Relaxed structures from a DFT study of Ge on Ir's site at the coherent twin boundary on (111) in Ir (Fm-3m)

They can include metastable forms and reference structures, such as a clean host or a free molecule. Learned potentials proposed many of the starting structures, and made any amorphous part.

A guest at one site (GeIr191), relaxed in r2SCAN:
192
Lattice="8.1569 -4.7094 0 0 9.4187 0 0 0 35.5277" pbc="T T T"
Ir 4.078 -2.355 -0.003
Ir 6.8 -2.359 -0.003
Ge 0 0 -0.003
Ir 2.715 0 -0.003
Ir 5.438 0 -0.003
Ir 1.357 2.351 -0.003
Ir 4.078 2.355 -0.003
Ir 6.8 2.359 -0.003
Ir 0 4.709 -0.003
Ir 2.719 4.709 -0.003
Ir 5.442 4.709 -0.003
Ir 1.357 7.068 -0.003
Ir 5.442 -3.142 2.213
Ir 1.362 -0.786 2.223
Ir 4.08 -0.788 2.216
Ir 6.8 -0.782 2.216
Ir 0 1.572 2.223
Ir 2.715 1.567 2.213
Ir 5.434 1.57 2.216
Ir 1.357 3.928 2.216
Ir 4.077 3.921 2.216
Ir 6.795 3.923 2.223
Ir 0 6.284 2.213
Ir 2.723 6.28 2.216
Ir 6.798 -3.925 4.442
Ir 2.722 -1.572 4.448
Ir 5.443 -1.571 4.439
Ir 1.358 0.784 4.442
Ir 4.075 0.781 4.439
Ir 6.796 0.79 4.439
Ir 0 3.143 4.448
Ir 2.714 3.139 4.439
Ir 5.435 3.138 4.448
Ir 1.361 5.499 4.439
Ir 4.082 5.49 4.439
Ir 0 7.85 4.442
Ir 4.075 -2.353 6.642
Ir 0 0 6.648
Ir 4.081 2.356 6.642
Ir 0 4.706 6.642
Ir 6.796 -2.355 6.653
Ir 2.719 0.001 6.653
Ir 5.438 0 6.651
Ir 1.361 2.354 6.653
Ir 6.798 2.354 6.653
Ir 2.719 4.709 6.651
Ir 5.438 4.71 6.653
Ir 1.359 7.063 6.653
Ir 5.438 -3.14 8.876
Ir 1.359 -0.785 8.879
Ir 4.078 -0.786 8.88
Ir 6.798 -0.785 8.88
Ir 0 1.569 8.879
Ir 2.719 1.57 8.876
Ir 5.438 1.57 8.88
Ir 1.359 3.924 8.88
Ir 4.079 3.924 8.88
Ir 6.798 3.925 8.879
Ir 0 6.279 8.876
Ir 2.719 6.28 8.88
Ir 4.079 -2.355 11.107
Ir 6.798 -2.354 11.109
Ir 0 0 11.109
Ir 2.719 -0.001 11.109
Ir 5.438 0 11.107
Ir 1.359 2.355 11.109
Ir 4.078 2.355 11.107
Ir 6.797 2.355 11.109
Ir 0 4.71 11.107
Ir 2.719 4.709 11.107
Ir 5.438 4.709 11.109
Ir 1.36 7.064 11.109
Ir 6.797 -3.924 13.317
Ir 2.719 -1.57 13.317
Ir 5.437 -1.57 13.317
Ir 1.36 0.785 13.317
Ir 4.079 0.785 13.317
Ir 6.798 0.784 13.317
Ir 0 3.14 13.317
Ir 2.719 3.14 13.317
Ir 5.437 3.139 13.317
Ir 1.359 5.494 13.317
Ir 4.078 5.495 13.317
Ir 0 7.849 13.317
Ir 5.438 -3.14 15.54
Ir 1.359 -0.785 15.54
Ir 4.078 -0.785 15.54
Ir 6.798 -0.785 15.54
Ir 0 1.57 15.54
Ir 2.719 1.57 15.54
Ir 5.438 1.57 15.54
Ir 1.359 3.925 15.54
Ir 4.078 3.924 15.54
Ir 6.797 3.924 15.54
Ir 0 6.28 15.54
Ir 2.719 6.279 15.54
Ir 4.078 -2.355 17.76
Ir 6.797 -2.355 17.76
Ir 0 0 17.76
Ir 2.719 0 17.76
Ir 5.438 0 17.76
Ir 1.36 2.355 17.76
Ir 4.078 2.355 17.76
Ir 6.797 2.355 17.76
Ir 0 4.709 17.76
Ir 2.719 4.709 17.76
Ir 5.438 4.709 17.76
Ir 1.36 7.064 17.76
Ir 6.797 -3.924 19.981
Ir 2.719 -1.57 19.981
Ir 5.438 -1.57 19.981
Ir 1.359 0.785 19.981
Ir 4.078 0.785 19.981
Ir 6.798 0.785 19.981
Ir 0 3.139 19.981
Ir 2.719 3.139 19.981
Ir 5.438 3.14 19.981
Ir 1.359 5.494 19.981
Ir 4.078 5.495 19.981
Ir 0 7.849 19.981
Ir 5.437 -3.139 22.203
Ir 1.36 -0.785 22.204
Ir 4.079 -0.785 22.204
Ir 6.798 -0.784 22.204
Ir 0 1.57 22.204
Ir 2.719 1.57 22.203
Ir 5.437 1.57 22.204
Ir 1.359 3.925 22.204
Ir 4.078 3.924 22.204
Ir 6.797 3.924 22.204
Ir 0 6.279 22.203
Ir 2.719 6.279 22.204
Ir 4.078 -2.355 24.414
Ir 6.797 -2.355 24.412
Ir 0 0 24.412
Ir 2.719 0.001 24.412
Ir 5.438 0 24.414
Ir 1.36 2.355 24.412
Ir 4.079 2.355 24.414
Ir 6.798 2.354 24.412
Ir 0 4.709 24.414
Ir 2.719 4.709 24.414
Ir 5.438 4.71 24.412
Ir 1.359 7.063 24.412
Ir 6.798 -3.925 26.642
Ir 2.719 -1.57 26.645
Ir 5.438 -1.57 26.641
Ir 1.359 0.785 26.642
Ir 4.078 0.786 26.641
Ir 6.798 0.785 26.641
Ir 0 3.139 26.645
Ir 2.719 3.139 26.641
Ir 5.438 3.14 26.645
Ir 1.359 5.494 26.641
Ir 4.079 5.495 26.641
Ir 0 7.849 26.642
Ir 4.081 -2.356 28.879
Ir 6.798 -2.354 28.868
Ir 0 0 28.873
Ir 2.719 -0.001 28.868
Ir 5.438 0 28.87
Ir 1.359 2.355 28.868
Ir 4.075 2.353 28.879
Ir 6.796 2.355 28.868
Ir 0 4.713 28.879
Ir 2.719 4.709 28.87
Ir 5.438 4.708 28.868
Ir 1.361 7.064 28.868
Ir 5.435 -3.138 31.073
Ir 1.358 -0.784 31.078
Ir 4.075 -0.781 31.082
Ir 6.796 -0.79 31.082
Ir 0 1.569 31.078
Ir 2.722 1.572 31.073
Ir 5.443 1.571 31.082
Ir 1.361 3.92 31.082
Ir 4.082 3.928 31.082
Ir 6.798 3.925 31.078
Ir 0 6.276 31.073
Ir 2.714 6.28 31.082
Ir 6.795 -3.923 33.297
Ir 2.715 -1.567 33.308
Ir 5.434 -1.57 33.305
Ir 1.362 0.786 33.297
Ir 4.08 0.788 33.305
Ir 6.8 0.782 33.305
Ir 0 3.135 33.308
Ir 2.723 3.139 33.305
Ir 5.442 3.142 33.308
Ir 1.357 5.491 33.305
Ir 4.077 5.498 33.305
Ir 0 7.846 33.297
